Relaxed crystal structures

Sb5Se8 (F-43m), relaxed in r2SCAN+rVV10:
{"group": "F-43m", "cell": {"a": 11.732}, "sites": [["Sb", "4a", 0, 0, 0], ["Sb", "16e", 0.3839, 0.3839, 0.3839], ["Se", "16e", 0.1276, 0.1276, 0.1276], ["Se", "16e", 0.619, 0.619, 0.619]]}

CsSbCl3 (Pm-3m), relaxed in r2SCAN+rVV10:
{"group": "Pm-3m", "cell": {"a": 5.481}, "sites": [["Cs", "1b", 0.5, 0.5, 0.5], ["Sb", "1a", 0, 0, 0], ["Cl", "3d", 0.5, 0, 0]]}

CsSb2O6 (Fd-3m), relaxed in r2SCAN+rVV10:
{"group": "Fd-3m", "origin": 2, "cell": {"a": 10.319}, "sites": [["Cs", "8b", 0.375, 0.375, 0.375], ["Sb", "16c", 0, 0, 0], ["O", "48f", 0.3217, 0.125, 0.125]]}

TlSb2O6 (P-31m), relaxed in r2SCAN+rVV10:
{"group": "P-31m", "cell": {"a": 5.323, "c": 5.104}, "sites": [["Tl", "1a", 0, 0, 0], ["Sb", "2d", "1/3", "2/3", 0.5], ["O", "6k", 0.3742, 0, 0.2867]]}

InSb2O6 (P-31m), relaxed in r2SCAN+rVV10:
{"group": "P-31m", "cell": {"a": 5.352, "c": 4.612}, "sites": [["In", "1a", 0, 0, 0], ["Sb", "2d", "1/3", "2/3", 0.5], ["O", "6k", 0.3516, 0, 0.2677]]}

Tl2Sb3AsO12 (P312), relaxed in r2SCAN+rVV10:
{"group": "P312", "cell": {"a": 5.219, "c": 10.281}, "sites": [["Tl", "2g", 0, 0, 0.255], ["Sb", "1c", "1/3", "2/3", 0], ["Sb", "1e", "2/3", "1/3", 0], ["As", "1d", "1/3", "2/3", 0.5], ["Sb", "1f", "2/3", "1/3", 0.5], ["O", "6l", 0.3708, 0.0002, 0.8928], ["O", "6l", 0.3706, 0.9796, 0.3982]]}

SbBr4 (P-43m), relaxed in r2SCAN+rVV10:
{"group": "P-43m", "cell": {"a": 5.535}, "sites": [["Sb", "1a", 0, 0, 0], ["Br", "4e", 0.2663, 0.2663, 0.2663]]}

SbI4 (P-43m), relaxed in r2SCAN+rVV10:
{"group": "P-43m", "cell": {"a": 5.982}, "sites": [["Sb", "1a", 0, 0, 0], ["I", "4e", 0.2689, 0.2689, 0.2689]]}

SbBr4 (Cmmm), relaxed in r2SCAN+rVV10:
{"group": "Cmmm", "cell": {"a": 9.825, "b": 8.147, "c": 3.957}, "sites": [["Sb", "2d", 0, 0, 0.5], ["Br", "4g", 0.1992, 0, 0], ["Br", "4j", 0, 0.3208, 0.5]]}

SbBr4 (Fd-3m), relaxed in r2SCAN+rVV10:
{"group": "Fd-3m", "origin": 2, "cell": {"a": 11.129}, "sites": [["Sb", "8a", 0.125, 0.125, 0.125], ["Br", "32e", 0.2573, 0.2573, 0.2573]]}

TlSb2O6 (P42/mnm), relaxed in r2SCAN:
{"group": "P4_2/mnm", "cell": {"a": 4.901, "c": 9.858}, "sites": [["Tl", "2a", 0, 0, 0], ["Sb", "4e", 0, 0, 0.332], ["O", "4f", 0.3229, 0.3229, 0], ["O", "8j", 0.2947, 0.2947, 0.3178]]}
